Relaxed point defects in KBa3Ga5Se10Cl2 (P1)

Each is one defect in a periodic cell, named by the atoms that it adds and removes. Nearby atoms may have rearranged, and its site needn't be the most stable one. Unless it was free, the lattice is the bulk crystal's, which may come from another functional.

One Cl vacancy (Ba9Cl5Ga15K3Se30, charge +1), relaxed in r2SCAN+rVV10:
62
Lattice="-4.382 -4.3393 7.8248 -8.6076 8.6364 0.0441 -12.8261 -4.2809 -7.7283" pbc="T T T"
Cl -13.97 -2.172 -5.577
Se -17.513 -0.621 -5.469
Se -18.996 4.852 -5.457
Ga -19.948 2.959 -4.358
Ga -16.591 1.277 -4.325
Ba -11.888 -0.963 -3.571
Ba -16.025 -3.324 -3.523
Ba -20.467 -0.971 -3.493
Ba -16.21 5.041 -3.246
Se -12.96 -4.709 -2.916
Se -14.978 0.232 -2.914
Se -9.808 1.919 -2.863
Se -13.004 3.926 -2.871
Se -18.293 2.105 -2.849
Cl -18.328 -2.316 -1.762
Cl -9.745 -2.141 -1.72
Ga -22.6 2.084 -1.66
Ga -14.043 2.066 -1.683
Se -15.871 -5.478 -0.657
Se -7.291 3.115 -0.694
Se -5.31 -2.371 -0.625
Se -22.387 -2.294 -0.592
Se -13.893 -2.247 -0.621
Se -3.627 1.02 -0.538
Se -20.722 1.107 -0.493
Se -12.206 1.071 -0.511
Se -15.922 3.035 -0.497
K -17.035 -0.151 -0.084
Ba -11.067 -4.287 -0.047
K -17.207 -8.557 0.123
Ba -19.466 -4.497 0.085
K -8.653 0.074 0.093
Ba -10.862 4.134 0.11
Ga -6.236 4.714 0.724
Ga -14.863 -3.909 0.809
Ga -4.637 -0.639 0.869
Ga -21.775 -0.533 0.911
Ga -13.245 -0.529 0.933
Ga -14.873 4.657 0.899
Se -16.763 -3.004 1.945
Se -8.115 5.627 1.902
Se -8.184 -3.123 1.994
Se -11.371 -1.465 2.12
Se -2.733 -1.52 2.05
Se -19.889 -1.416 2.117
Se -13.273 -5 2.285
Se -6.222 0.423 2.318
Cl -9.729 2.114 2.254
Se -14.858 0.494 2.404
Se -13.277 3.624 2.391
Ga -7.172 -1.459 3.435
Ga -12.423 -3.115 3.517
Ga -15.779 -1.426 3.479
Ga -12.379 5.531 3.553
Ba -11.754 0.98 4.347
Ba -16.111 3.405 4.523
Se -10.777 -4.228 4.855
Se -5.548 -2.385 4.943
Se -8.762 -0.496 4.928
Se -10.741 4.492 4.938
Ga -9.838 -2.354 6.049
Cl -13.998 1.999 6.178

One Cl vacancy (Ba9Cl5Ga15K3Se30, charge -1), loosely relaxed in r2SCAN+rVV10:
62
Lattice="-4.382 -4.3393 7.8248 -8.6076 8.6364 0.0441 -12.8261 -4.2809 -7.7283" pbc="T T T"
K -12.874 -4.192 -7.671
Se -15.568 2.91 -5.682
Cl -14.04 -2.126 -5.563
Se -17.521 -0.595 -5.435
Se -19.071 4.843 -5.382
Ga -20.003 2.954 -4.252
Ga -16.619 1.288 -4.248
Ba -16.057 -3.34 -3.483
Ba -11.865 -0.971 -3.487
Ba -20.503 -0.999 -3.417
Ba -16.192 5.104 -3.284
Se -12.995 -4.666 -2.826
Se -15.001 0.236 -2.842
Se -9.595 1.82 -2.772
Se -18.354 2.04 -2.779
Se -12.901 3.888 -2.741
Cl -18.318 -2.274 -1.665
Ga -14.066 -6.495 -1.644
Cl -9.793 -2.281 -1.625
Ga -14.014 2.057 -1.605
Se -3.868 1.105 -0.868
Se -5.561 -2.125 -0.786
Se -15.942 -5.439 -0.57
Se -7.357 3.197 -0.645
Se -13.981 -2.266 -0.531
Se -22.517 -2.232 -0.537
Se -12.197 0.98 -0.458
Se -15.886 3.074 -0.462
Se -20.813 1.115 -0.446
Ba -19.579 -4.53 0.043
Ba -10.651 3.985 -0.045
K -16.998 -0.116 0.074
K -8.729 -0.007 0.196
Ba -11.034 -4.393 0.284
Ga -4.699 -0.482 0.707
Ga -6.292 4.732 0.793
Ga -14.842 4.827 0.791
Ga -14.958 -3.875 0.964
Ga -13.182 -0.644 1.022
Ga -21.843 -0.509 0.979
Se -2.783 -1.392 1.875
Se -8.088 -2.957 1.996
Se -8.167 5.625 2.004
Se -16.841 -2.917 2.096
Se -11.269 -1.539 2.151
Se -13.185 3.75 2.187
Se -6.177 0.577 2.297
Cl -9.756 2.13 2.292
Se -13.433 -4.909 2.43
Se -14.744 0.433 2.529
Se -10.351 -5.436 3.354
Ga -7.13 -1.298 3.425
Ga -12.348 5.631 3.421
Ga -15.63 -1.512 3.652
Ga -11.779 -3.363 3.821
Ba -11.775 0.92 4.339
Ba -15.991 3.401 4.343
Se -5.479 -2.279 4.868
Se -8.724 -0.342 4.925
Se -10.761 4.589 4.878
Ga -10.184 -2.334 5.614
Cl -13.967 2.045 6.171

One Cl vacancy (Ba9Cl5Ga15K3Se30, charge -2, atomic moments summing to 0.6 μB), loosely relaxed in r2SCAN+rVV10:
62
Lattice="-4.382 -4.3393 7.8248 -8.6076 8.6364 0.0441 -12.8261 -4.2809 -7.7283" pbc="T T T"
K -12.959 -4.183 -7.689
Se -15.602 2.923 -5.667
Cl -13.979 -2.096 -5.459
Se -17.478 -0.589 -5.433
Se -19.152 4.805 -5.388
Ga -20.033 2.882 -4.287
Ga -16.653 1.307 -4.225
Ba -16.056 -3.334 -3.459
Ba -20.523 -1.075 -3.4
Ba -11.866 -0.834 -3.414
Ba -16.234 5.176 -3.345
Se -13.033 -4.742 -2.856
Se -15.067 0.278 -2.772
Se -9.71 1.93 -2.754
Se -18.407 2.014 -2.761
Se -13.028 3.928 -2.724
Ga -14.114 -6.544 -1.648
Cl -9.827 -2.274 -1.624
Cl -18.264 -2.186 -1.615
Ga -14.079 2.1 -1.541
Se -5.61 -1.955 -0.806
Se -3.574 1.137 -0.748
Se -7.233 3.072 -0.693
Se -15.971 -5.456 -0.552
Se -22.561 -2.252 -0.522
Se -13.99 -2.304 -0.502
Se -15.954 3.194 -0.469
Se -12.268 0.98 -0.408
Se -20.868 1.059 -0.447
Ba -10.621 3.916 -0.105
Ba -19.479 -4.466 0.118
Ba -11.117 -4.414 0.194
K -8.679 -0.005 0.157
K -17.196 0.073 0.226
Ga -4.604 -0.412 0.716
Ga -6.279 4.655 0.773
Ga -14.871 4.95 0.755
Ga -14.968 -3.905 1.002
Ga -21.906 -0.54 1
Ga -13.208 -0.684 1.074
Se -2.725 -1.389 1.881
Se -8.084 -2.852 2.017
Se -8.176 5.514 1.99
Se -16.853 -2.888 2.089
Se -13.21 3.796 2.085
Se -11.294 -1.633 2.157
Se -6.099 0.65 2.282
Cl -9.807 2.084 2.287
Se -13.473 -5.011 2.439
Se -14.792 0.48 2.509
Se -10.144 -5.72 2.968
Ga -7.059 -1.211 3.413
Ga -12.334 5.62 3.363
Ga -15.708 -1.424 3.688
Ga -11.652 -3.653 3.857
Ba -15.985 3.485 4.342
Ba -11.784 0.73 4.359
Se -5.412 -2.231 4.829
Se -10.799 4.551 4.861
Se -8.555 -0.211 4.968
Ga -9.915 -2.411 5.551
Cl -13.961 2.012 6.134

One Se vacancy (Ba9Cl6Ga15K3Se29, charge +2), relaxed in r2SCAN+rVV10:
62
Lattice="-4.382 -4.3393 7.8248 -8.6076 8.6364 0.0441 -12.8261 -4.2809 -7.7283" pbc="T T T"
K -12.871 -4.231 -7.714
Se -15.523 2.861 -5.663
Cl -14.079 -2.222 -5.595
Se -17.565 -0.642 -5.503
Se -18.993 4.843 -5.423
Ga -16.629 1.227 -4.3
Ga -19.976 2.964 -4.319
Ba -16.12 -3.355 -3.479
Ba -12.022 -1.353 -3.491
Ba -20.441 -0.951 -3.476
Ba -15.983 5.295 -3.437
Se -12.98 -4.715 -2.87
Se -15.005 0.163 -2.893
Se -6.523 0.194 -2.763
Se -18.376 1.972 -2.846
Se -12.813 3.871 -2.77
Cl -18.321 -2.254 -1.66
Cl -9.678 -2.259 -1.74
Ga -14.013 1.989 -1.726
Ga -22.643 2.071 -1.642
Se -7.402 3.144 -0.738
Se -15.876 -5.472 -0.6
Se -13.76 -2.296 -0.58
Se -5.274 -2.335 -0.645
Se -3.636 1.05 -0.557
Se -12.101 1.063 -0.603
Se -15.857 3.098 -0.644
Se -22.418 -2.305 -0.548
Se -20.794 1.055 -0.497
Ba -10.698 -4.643 -0.092
K -17.266 0.107 -0.037
Ba -19.515 -4.485 0.081
K -8.657 -0.005 0.14
Ba -10.862 4.241 0.268
Ga -6.325 4.713 0.739
Ga -14.79 -3.91 0.802
Ga -14.889 4.688 0.846
Ga -4.636 -0.592 0.867
Ga -13.118 -0.543 0.869
Ga -21.782 -0.564 0.957
Se -8.183 -3.044 1.946
Se -8.167 5.668 1.917
Se -16.705 -3.206 2.094
Se -2.771 -1.505 2.082
Se -11.269 -1.237 2.259
Se -6.226 0.449 2.328
Cl -18.306 2.099 2.318
Cl -9.71 2.12 2.254
Se -13.242 -4.928 2.367
Se -14.735 0.437 2.387
Se -13.344 3.616 2.362
Ga -11.945 -3.207 3.24
Ga -16.108 -1.254 3.172
Ga -7.166 -1.44 3.439
Ga -12.455 5.528 3.543
Ba -16.267 3.351 4.394
Ba -11.675 1.239 4.496
Se -8.76 -0.453 4.93
Se -10.775 4.512 4.905
Se -5.577 -2.382 4.956
Ga -9.837 -2.238 6.128
Cl -14.135 2.024 6.142

One Se vacancy (Ba9Cl6Ga15K3Se29, charge -2), relaxed in r2SCAN+rVV10:
62
Lattice="-4.382 -4.3393 7.8248 -8.6076 8.6364 0.0441 -12.8261 -4.2809 -7.7283" pbc="T T T"
Cl -14.001 -2.272 -5.557
Se -15.609 2.945 -5.578
Se -17.515 -0.651 -5.504
Se -19.048 4.838 -5.406
Ga -16.677 1.254 -4.27
Ga -19.979 2.933 -4.311
Ba -11.911 -0.922 -3.629
Ba -20.472 -0.938 -3.471
Ba -15.973 -3.248 -3.378
Ba -15.967 5.514 -3.435
Se -12.976 -4.748 -2.864
Se -15.009 0.249 -2.899
Se -12.904 3.994 -2.902
Se -18.453 1.876 -2.817
Cl -9.768 -2.266 -1.783
Ga -14 2.177 -1.803
Cl -18.33 -2.205 -1.707
Ga -22.663 2.057 -1.659
Se -7.337 3.102 -0.76
Se -12.161 1.097 -0.673
Se -15.906 3.129 -0.671
Se -15.897 -5.489 -0.642
Se -22.406 -2.307 -0.557
Se -13.886 -2.278 -0.635
Se -5.214 -2.297 -0.612
Se -3.601 1.053 -0.501
Se -20.834 1.107 -0.438
Ba -10.92 4.194 0.046
Ba -19.405 -4.475 0.137
K -8.661 0.014 0.07
Ba -11.025 -4.302 0.246
K -17.06 -0.041 0.235
Ga -6.278 4.668 0.712
Ga -14.85 4.666 0.796
Ga -14.961 -3.848 0.865
Ga -4.61 -0.571 0.923
Ga -13.086 -0.55 0.871
Ga -21.828 -0.546 0.971
Se -16.94 -3.006 1.833
Se -8.112 -3.093 1.94
Se -11.122 -1.419 1.871
Se -8.145 5.63 1.875
Se -2.76 -1.497 2.16
Cl -18.363 2.103 2.161
Cl -9.699 2.188 2.194
Se -13.276 3.568 2.281
Se -6.214 0.425 2.401
Se -13.403 -4.704 2.495
Se -14.653 0.216 2.513
Ga -7.165 -1.496 3.461
Ga -12.437 5.457 3.532
Ga -12.608 -2.584 3.869
Ga -15.436 -1.902 3.86
Ba -11.754 0.834 4.185
Ba -16.23 3.1 4.234
Se -10.684 -4.173 4.766
Se -5.605 -2.542 4.941
Se -10.777 4.447 4.918
Se -8.728 -0.497 4.955
Ga -9.818 -2.401 6.045
Cl -13.999 1.986 6.059
K -4.397 -4.323 7.796

One Se vacancy (Ba9Cl6Ga15K3Se29, charge +1, atomic moments summing to 0.6 μB), loosely relaxed in r2SCAN+rVV10:
62
Lattice="-4.382 -4.3393 7.8248 -8.6076 8.6364 0.0441 -12.8261 -4.2809 -7.7283" pbc="T T T"
Cl -14.084 -2.225 -5.679
Se -15.524 2.871 -5.641
Se -17.556 -0.63 -5.526
Se -18.99 4.803 -5.39
Ga -16.619 1.224 -4.276
Ga -19.946 2.933 -4.255
Ba -11.99 -1.339 -3.579
Ba -16.079 -3.283 -3.49
Ba -20.424 -0.902 -3.444
Ba -16.009 5.297 -3.389
Se -12.973 -4.71 -2.859
Se -14.941 0.167 -2.923
Se -6.878 0.282 -2.772
Se -18.357 1.928 -2.79
Se -12.485 3.774 -2.793
Ga -13.822 1.988 -1.797
Ga -14.069 -6.532 -1.681
Cl -9.74 -2.33 -1.699
Cl -18.295 -2.219 -1.64
Se -7.449 3.236 -0.751
Se -15.965 -5.452 -0.669
Se -5.245 -2.329 -0.732
Se -11.956 0.961 -0.666
Se -3.755 1.058 -0.666
Se -15.713 3.027 -0.717
Se -22.413 -2.27 -0.572
Se -13.83 -2.311 -0.579
Se -20.829 1.149 -0.434
Ba -19.543 -4.501 0.023
K -17.19 -8.585 0.098
K -8.702 0.001 0.14
Ba -10.93 -4.432 0.218
K -17.153 0.024 0.222
Ba -10.809 4.246 0.21
Ga -6.318 4.753 0.728
Ga -14.915 -3.929 0.81
Ga -13.026 -0.565 0.841
Ga -4.663 -0.586 0.813
Ga -14.835 4.669 0.755
Ga -21.766 -0.552 0.964
Se -8.136 -3.081 1.876
Se -8.152 5.685 1.934
Se -2.783 -1.454 2.047
Se -16.674 -3.036 2.144
Se -11.334 -1.505 2.257
Se -6.234 0.441 2.308
Cl -9.663 2.147 2.252
Se -13.291 3.646 2.306
Se -13.44 -4.976 2.421
Se -14.563 0.438 2.405
Cl -18.344 2.124 2.374
Ga -7.185 -1.459 3.396
Ga -12.752 -2.957 3.536
Ga -15.336 -1.563 3.471
Ga -12.448 5.561 3.508
Ba -11.704 1.181 4.339
Ba -16.257 3.319 4.366
Se -5.614 -2.426 4.918
Se -8.807 -0.487 4.874
Se -10.774 4.541 4.881
Ga -9.994 -2.265 6.029
Cl -14.073 2.067 6.102

One Se vacancy (Ba9Cl6Ga15K3Se29, charge -1, atomic moments summing to 0.6 μB), relaxed in r2SCAN+rVV10:
62
Lattice="-4.382 -4.3393 7.8248 -8.6076 8.6364 0.0441 -12.8261 -4.2809 -7.7283" pbc="T T T"
Cl -14.014 -2.257 -5.584
Se -15.586 2.916 -5.597
Se -17.534 -0.645 -5.513
Se -19.037 4.813 -5.388
Ga -16.66 1.239 -4.263
Ga -19.983 2.917 -4.293
Ba -11.91 -1.058 -3.618
Ba -20.459 -0.94 -3.454
Ba -16.001 -3.261 -3.405
Ba -15.954 5.443 -3.414
Se -12.977 -4.737 -2.857
Se -14.973 0.221 -2.908
Se -12.725 3.907 -2.878
Se -18.43 1.883 -2.807
Ga -13.913 2.113 -1.808
Cl -9.746 -2.286 -1.743
Cl -18.311 -2.209 -1.668
Ga -22.676 2.068 -1.654
Se -7.392 3.147 -0.774
Se -5.213 -2.308 -0.658
Se -12.069 1.031 -0.678
Se -15.823 3.107 -0.711
Se -15.925 -5.475 -0.646
Se -22.418 -2.295 -0.56
Se -13.868 -2.295 -0.615
Se -3.654 1.067 -0.563
Se -20.84 1.116 -0.44
Ba -19.419 -4.459 0.15
K -8.672 -0.003 0.109
Ba -10.882 4.203 0.088
Ba -11 -4.346 0.242
K -17.088 -0.012 0.219
Ga -6.303 4.689 0.709
Ga -14.844 4.674 0.779
Ga -14.926 -3.893 0.856
Ga -4.623 -0.57 0.879
Ga -13.089 -0.548 0.861
Ga -21.817 -0.548 0.972
Se -8.124 -3.068 1.905
Se -8.159 5.628 1.897
Se -16.807 -2.984 1.968
Se -11.272 -1.502 2.064
Se -2.762 -1.474 2.114
Cl -18.342 2.111 2.223
Cl -9.694 2.158 2.214
Se -13.277 3.603 2.284
Se -14.656 0.353 2.436
Se -6.213 0.436 2.374
Se -13.393 -4.847 2.458
Ga -7.17 -1.476 3.443
Ga -12.437 5.501 3.514
Ga -15.305 -1.74 3.695
Ga -12.766 -2.751 3.775
Ba -11.758 0.957 4.217
Ba -16.271 3.217 4.295
Se -10.895 -4.133 4.855
Se -5.605 -2.504 4.929
Se -8.754 -0.486 4.931
Se -10.78 4.473 4.898
Ga -9.887 -2.351 6.033
Cl -14.037 2.018 6.06
K -4.391 -4.323 7.805

One K vacancy (Ba9Cl6Ga15K2Se30, charge -1), relaxed in r2SCAN+rVV10:
62
Lattice="-4.382 -4.3393 7.8248 -8.6076 8.6364 0.0441 -12.8261 -4.2809 -7.7283" pbc="T T T"
Se -15.57 2.876 -5.639
Cl -13.973 -2.163 -5.478
Se -17.479 -0.661 -5.488
Se -19.033 4.821 -5.404
Ga -16.639 1.236 -4.263
Ga -20.005 2.933 -4.341
Ba -20.44 -0.981 -3.477
Ba -11.87 -1 -3.538
Ba -16.022 5.354 -3.479
Ba -15.986 -3.306 -3.445
Se -15.007 0.202 -2.852
Se -9.818 1.885 -2.856
Se -12.975 3.895 -2.861
Se -12.966 -4.751 -2.842
Se -18.423 1.915 -2.828
Cl -18.293 -2.274 -1.675
Cl -9.702 -2.251 -1.728
Ga -22.677 2.034 -1.653
Ga -14.052 2.063 -1.697
Se -7.311 3.141 -0.691
Se -15.915 -5.503 -0.627
Se -22.375 -2.33 -0.562
Se -13.78 -2.29 -0.606
Se -5.241 -2.305 -0.65
Se -3.611 1.041 -0.581
Se -15.923 3.156 -0.642
Se -20.823 1.053 -0.473
Se -12.211 1.085 -0.502
Ba -10.841 -4.505 0.042
Ba -19.386 -4.584 0.104
K -17.261 0.048 0.111
K -8.636 0.041 0.07
Ba -10.83 4.194 0.106
Ga -14.852 -3.916 0.777
Ga -14.875 4.715 0.818
Ga -6.241 4.702 0.762
Ga -13.197 -0.555 0.937
Ga -4.586 -0.58 0.876
Ga -21.845 -0.571 0.964
Se -16.738 -3.002 1.947
Se -8.155 -3.012 1.927
Se -8.131 5.583 1.914
Se -2.726 -1.483 2.092
Se -11.339 -1.431 2.184
Cl -9.722 2.097 2.228
Se -13.271 -4.985 2.273
Se -6.191 0.461 2.334
Cl -18.329 2.131 2.28
Se -13.303 3.638 2.301
Se -14.813 0.47 2.38
Ga -7.133 -1.433 3.438
Ga -12.424 -3.099 3.513
Ga -15.755 -1.425 3.479
Ga -12.417 5.53 3.517
Ba -11.75 1.08 4.403
Ba -16.227 3.327 4.355
Se -10.739 4.474 4.847
Se -10.799 -4.153 4.909
Se -5.58 -2.452 4.927
Se -8.744 -0.46 4.919
Ga -9.829 -2.296 6.083
Cl -14.102 2.014 6.091

One Ba vacancy (Ba8Cl6Ga15K3Se30, charge -2), loosely relaxed in r2SCAN+rVV10:
62
Lattice="-4.382 -4.3393 7.8248 -8.6076 8.6364 0.0441 -12.8261 -4.2809 -7.7283" pbc="T T T"
Cl -13.94 -2.192 -5.552
Se -15.541 2.928 -5.55
Se -17.472 -0.643 -5.463
Se -18.998 4.81 -5.338
Ga -19.965 2.905 -4.27
Ga -16.639 1.244 -4.241
Ba -15.983 -3.281 -3.454
Ba -11.872 -0.983 -3.484
Ba -15.982 5.439 -3.412
Se -9.867 1.879 -2.869
Se -12.996 3.886 -2.861
Se -12.937 -4.715 -2.825
Se -15.019 0.189 -2.84
Se -18.411 1.881 -2.783
Cl -18.332 -2.273 -1.723
Cl -9.704 -2.232 -1.698
Ga -22.651 2.058 -1.68
Ga -14.067 2.058 -1.675
Se -15.914 -5.485 -0.652
Se -5.279 -2.252 -0.676
Se -13.872 -2.29 -0.582
Se -3.583 1.063 -0.61
Se -7.26 3.022 -0.562
Se -15.926 3.19 -0.645
Se -22.4 -2.287 -0.508
Se -12.233 1.04 -0.526
Se -20.824 1.099 -0.426
Ba -10.776 4.124 -0.059
K -17.364 0.065 0.043
Ba -19.478 -4.501 0.083
Ba -10.889 -4.4 0.152
K -8.625 0.023 0.165
Ga -14.887 -3.926 0.82
Ga -4.567 -0.554 0.847
Ga -14.823 4.733 0.821
Ga -6.252 4.693 0.766
Ga -21.786 -0.566 1.008
Ga -13.223 -0.543 0.983
Se -8.116 -2.999 1.938
Se -16.802 -3.065 1.976
Se -8.125 5.606 1.956
Se -2.72 -1.483 2.077
Se -11.352 -1.444 2.146
Cl -9.723 2.177 2.063
Se -13.242 3.613 2.217
Se -13.316 -4.973 2.335
Se -14.971 0.449 2.26
Cl -18.353 2.138 2.274
Se -6.127 0.431 2.387
Ga -15.791 -1.426 3.446
Ga -12.428 -3.035 3.528
Ga -7.119 -1.444 3.497
Ga -12.374 5.463 3.476
Ba -7.799 3.123 4.199
Ba -16.144 3.265 4.278
Se -10.761 -4.101 4.868
Se -5.525 -2.506 4.914
Se -8.721 -0.401 4.905
Se -10.74 4.474 4.909
Ga -9.821 -2.222 6.047
Cl -14.103 2.076 6.112
K -12.936 4.265 7.849

One Ba vacancy (Ba8Cl6Ga15K3Se30, charge -1, atomic moments summing to 0.6 μB), relaxed in r2SCAN+rVV10:
62
Lattice="-4.382 -4.3393 7.8248 -8.6076 8.6364 0.0441 -12.8261 -4.2809 -7.7283" pbc="T T T"
Se -15.513 2.848 -5.555
Cl -13.894 -2.225 -5.515
Se -17.5 -0.662 -5.417
Se -18.951 4.773 -5.428
Ga -19.955 2.935 -4.286
Ga -16.63 1.208 -4.192
Ba -16.057 -3.313 -3.503
Ba -11.848 -0.974 -3.464
Ba -15.989 5.364 -3.425
Se -9.864 1.892 -2.857
Se -12.934 -4.692 -2.833
Se -15.017 0.119 -2.781
Se -18.402 1.924 -2.773
Se -13.013 3.85 -2.835
Cl -18.399 -2.322 -1.745
Cl -9.704 -2.291 -1.718
Ga -22.636 2.076 -1.684
Ga -14.052 2.013 -1.649
Se -15.854 -5.385 -0.659
Se -5.234 -2.259 -0.707
Se -22.294 -2.423 -0.578
Se -3.617 1.16 -0.615
Se -7.309 3.028 -0.557
Se -15.9 3.161 -0.639
Se -20.819 1.029 -0.471
Se -12.184 1.1 -0.46
Se -13.533 -2.267 -0.38
K -17.375 0.026 0.04
Ba -10.779 4.189 -0.008
Ba -10.791 -4.55 0.088
K -8.671 0.034 0.077
Ba -19.377 -4.454 0.275
Ga -14.786 -3.889 0.849
Ga -4.605 -0.523 0.809
Ga -14.791 4.729 0.788
Ga -6.242 4.668 0.754
Ga -21.747 -0.672 0.954
Ga -13.155 -0.391 1.128
Se -8.124 -3.047 1.854
Se -8.107 5.64 1.925
Se -16.722 -3.027 1.961
Se -2.75 -1.44 2.053
Cl -9.738 2.168 2.078
Se -13.244 -5.003 2.336
Se -11.276 -1.413 2.289
Se -14.991 0.501 2.294
Se -6.221 0.455 2.307
Cl -18.335 2.083 2.304
Se -13.263 3.664 2.275
Ga -7.229 -1.425 3.385
Ga -15.783 -1.393 3.48
Ga -12.445 5.558 3.495
Ga -12.427 -3.093 3.581
Ba -7.834 3.191 4.193
Ba -16.158 3.306 4.297
Se -9.169 -0.519 4.521
Se -10.823 -4.199 4.938
Se -5.616 -2.32 4.906
Se -10.823 4.532 4.928
Ga -9.909 -2.275 6.048
Cl -14.112 2.107 6.103
K -12.924 4.299 7.806

One Ga vacancy (Ba9Cl6Ga14K3Se30, charge -3), loosely relaxed in r2SCAN+rVV10:
62
Lattice="-4.382 -4.3393 7.8248 -8.6076 8.6364 0.0441 -12.8261 -4.2809 -7.7283" pbc="T T T"
Se -15.587 2.935 -5.558
Cl -13.932 -2.126 -5.456
Se -17.513 -0.63 -5.488
Se -19.089 4.785 -5.323
Ga -16.662 1.245 -4.252
Ga -20.003 2.873 -4.213
Ba -16.044 -3.347 -3.528
Ba -20.502 -1.224 -3.506
Ba -11.864 -0.938 -3.487
Ba -15.934 5.513 -3.375
Se -9.835 1.854 -2.896
Se -12.959 3.871 -2.869
Se -12.991 -4.762 -2.779
Se -6.516 -0.022 -2.799
Se -15.017 0.206 -2.847
Se -18.406 1.882 -2.741
Cl -18.231 -2.259 -1.653
Cl -9.768 -2.273 -1.69
Ga -14.046 2.065 -1.684
Ga -22.686 2.011 -1.63
Se -7.53 3.248 -0.755
Se -5.119 -2.337 -0.659
Se -3.297 0.985 -0.655
Se -15.957 -5.514 -0.647
Se -13.851 -2.312 -0.606
Se -15.887 3.203 -0.624
Se -22.471 -2.3 -0.466
Se -12.216 1.031 -0.505
Se -20.854 1.04 -0.423
K -8.47 0.15 -0.06
Ba -19.62 -4.596 -0.047
Ba -10.728 4.157 0.009
Ba -10.855 -4.493 0.129
K -0.155 0.003 0.059
K -17.205 0.057 0.095
Ga -4.402 -0.498 0.722
Ga -6.39 4.613 0.721
Ga -14.905 -3.939 0.791
Ga -14.822 4.772 0.843
Ga -21.858 -0.568 1.045
Ga -13.182 -0.62 0.953
Se -16.795 -3.012 1.936
Se -8.117 -2.877 1.876
Se -8.16 5.571 2.046
Se -2.657 -1.526 2.081
Se -11.342 -1.57 2.176
Se -6.047 0.531 2.16
Cl -18.253 2.119 2.234
Cl -9.854 2.067 2.186
Se -13.356 -5.024 2.262
Se -13.291 3.621 2.293
Se -14.779 0.441 2.379
Ga -15.76 -1.449 3.448
Ga -7.141 -1.205 3.384
Ga -12.392 5.506 3.472
Ga -12.35 -3.254 3.613
Ba -7.746 -5.008 4.4
Ba -11.706 0.837 4.45
Se -5.524 -2.286 4.81
Se -8.567 -0.143 4.895
Se -10.814 4.437 4.933
Cl -14.12 2.078 5.957

One Ga vacancy (Ba9Cl6Ga14K3Se30, charge -2, atomic moments summing to 0.6 μB), relaxed in r2SCAN+rVV10:
62
Lattice="-4.382 -4.3393 7.8248 -8.6076 8.6364 0.0441 -12.8261 -4.2809 -7.7283" pbc="T T T"
K -12.883 -4.272 -7.666
Cl -14.074 -2.175 -5.601
Se -17.545 -0.633 -5.536
Se -15.588 2.926 -5.534
Se -19.059 4.808 -5.296
Ga -16.676 1.211 -4.262
Ga -20 2.883 -4.227
Ba -20.459 -1.173 -3.552
Ba -16.073 -3.393 -3.501
Ba -11.914 -1.061 -3.497
Ba -15.923 5.474 -3.342
Se -15.049 0.131 -2.851
Se -12.983 -4.723 -2.8
Se -18.429 1.843 -2.764
Se -9.853 1.794 -2.815
Se -12.979 3.792 -2.85
Se -6.359 0.1 -2.723
Cl -18.245 -2.268 -1.65
Cl -9.723 -2.232 -1.67
Ga -14.085 1.986 -1.67
Ga -22.642 2.045 -1.617
Se -3.845 1.032 -0.969
Se -7.524 3.298 -0.811
Se -13.744 6.211 -0.666
Se -15.888 -5.542 -0.555
Se -15.923 3.133 -0.6
Se -13.797 -2.35 -0.515
Se -22.46 -2.241 -0.486
Se -12.243 1.003 -0.479
Se -20.82 1.081 -0.399
Ba -19.674 -4.559 -0.087
K -8.517 0.194 -0.014
Ba -10.714 4.122 -0.05
Ba -10.841 -4.456 0.144
K -17.245 0.015 0.149
Ga -4.523 -0.549 0.649
Ga -6.397 4.663 0.682
Ga -14.835 4.719 0.823
Ga -14.828 -3.977 0.895
Ga -13.174 -0.622 1.019
Ga -21.832 -0.534 1.054
Se -8.098 -2.896 1.888
Se -2.683 -1.457 1.949
Se -16.767 -3.085 1.985
Se -8.17 5.619 1.998
Se -6.06 0.506 2.159
Cl -9.818 2.112 2.157
Se -11.303 -1.486 2.262
Cl -18.295 2.116 2.278
Se -13.25 3.645 2.284
Se -13.224 -5.001 2.403
Se -14.795 0.408 2.449
Ga -7.136 -1.228 3.408
Ga -12.362 5.564 3.425
Ga -15.755 -1.512 3.494
Ga -12.303 -3.129 3.709
Ba -16.228 3.445 4.247
Ba -11.661 0.99 4.461
Se -5.482 -2.279 4.835
Se -8.561 -0.108 4.873
Se -10.747 4.514 4.856
Cl -14.103 2.147 6.018
